Relaxed structures: GaAs/Al0.8125Ga0.1875As on GaAs0.4375P0.5625(001)

Each layer is strained to the substrate's lattice, and an alloy is one quasirandom cell.

Bulk Al0.8125Ga0.1875As, strained in its (001) plane (Al0.8125Ga0.1875As), relaxed in r2SCAN+rVV10:
{"group": "C2", "cell": {"a": 11.06, "b": 11.06, "c": 11.577, "beta": 90.0}, "sites": [["Al", "2a", 0, 0.2501, 0], ["Al", "2b", 0, 0.2501, 0.5], ["Al", "2b", 0, 0.7499, 0.5], ["Al", "4c", 0.0001, 0.9999, 0.7501], ["Al", "4c", 0.2498, 0.5, 0.5], ["Al", "4c", 0.2499, 0.4999, 0.0003], ["Al", "4c", 0.2499, 0.7499, 0.2496], ["Al", "4c", 0.2499, 0.7502, 0.7497], ["As", "4c", 0.125, 0.125, 0.8751], ["As", "4c", 0.125, 0.875, 0.6248], ["As", "4c", 0.1251, 0.125, 0.375], ["As", "4c", 0.1252, 0.3747, 0.1251], ["As", "4c", 0.1252, 0.8752, 0.1248], ["As", "4c", 0.1252, 0.6252, 0.375], ["As", "4c", 0.1253, 0.3748, 0.6252], ["As", "4c", 0.1255, 0.625, 0.875], ["Ga", "2a", 0, 0.7497, 0], ["Ga", "4c", 0.0001, 0.5001, 0.2499]]}

A superlattice of the two layers (19 Al, 48 As and 29 Ga atoms), relaxed in r2SCAN:
96
Lattice="7.8206 0 0 0 7.8206 0 0 0 34.6314" pbc="T T T"
Ga 3.912 -0.001 0.712
Ga 7.819 0 0.711
Ga 3.912 3.911 0.712
Ga 7.819 3.911 0.712
As 5.866 0 2.152
As 1.955 3.911 2.151
As 5.866 3.91 2.153
As 1.955 7.819 2.15
Ga 1.955 1.955 3.59
Ga 5.866 1.955 3.591
Ga 1.955 5.865 3.591
Ga 5.866 5.865 3.591
As 0 1.955 5.031
As 3.91 1.955 5.031
As 0 5.865 5.031
As 3.91 5.866 5.031
Ga 0 0 6.471
Ga 3.91 0 6.471
Ga 0 3.91 6.471
Ga 3.91 3.91 6.471
As 1.955 0 7.912
As 5.865 0 7.911
As 1.955 3.91 7.912
As 5.865 3.91 7.912
Ga 1.955 1.955 9.352
Ga 5.866 1.955 9.352
Ga 1.955 5.866 9.352
Ga 5.866 5.866 9.352
As 0 1.955 10.792
As 3.91 1.955 10.792
As 0 5.866 10.792
As 3.91 5.865 10.792
Ga 0 0 12.233
Ga 3.91 0 12.231
Ga 0 3.91 12.232
Ga 3.91 3.91 12.232
As 1.956 0 13.673
As 5.864 0 13.672
As 1.955 3.91 13.671
As 5.866 3.91 13.67
Ga 1.955 1.957 15.113
Ga 5.865 1.957 15.111
Ga 1.956 5.864 15.111
Ga 5.865 5.864 15.111
As 3.911 1.951 16.556
As 7.819 1.954 16.555
As 0 5.867 16.553
As 3.91 5.869 16.554
Al 0.001 3.912 17.992
Ga 3.911 3.912 17.996
Al 0 7.819 17.998
Al 3.91 7.819 18.002
As 1.956 0 19.444
As 5.865 0.003 19.444
As 1.951 3.909 19.441
As 5.87 3.906 19.441
Al 1.956 1.956 20.888
Al 5.864 1.956 20.893
Al 1.955 5.864 20.884
Ga 5.863 5.862 20.889
As 0 1.955 22.333
As 3.909 1.951 22.335
As 0.004 5.865 22.333
As 3.905 5.87 22.335
Al 3.912 0.001 23.785
Al 7.819 0 23.78
Ga 3.912 3.911 23.78
Al 7.819 3.91 23.776
As 5.866 0 25.229
As 1.951 3.911 25.225
As 5.87 3.91 25.227
As 1.955 7.82 25.227
Al 1.956 1.956 26.673
Al 5.864 1.957 26.674
Al 1.956 5.864 26.673
Al 5.865 5.864 26.673
As 3.911 1.95 28.12
As 7.82 1.956 28.119
As 0 5.865 28.117
As 3.91 5.87 28.119
Al 0.001 3.912 29.562
Ga 3.912 3.912 29.566
Al 0 7.819 29.566
Al 3.91 7.819 29.571
As 1.954 0.001 31.012
As 5.866 0.003 31.012
As 1.952 3.909 31.012
As 5.87 3.906 31.012
Al 1.956 1.955 32.458
Al 5.864 1.954 32.462
Al 1.956 5.865 32.453
Ga 5.863 5.864 32.458
As 0 1.957 33.899
As 3.91 1.955 33.901
As 0.003 5.864 33.898
As 3.906 5.865 33.9
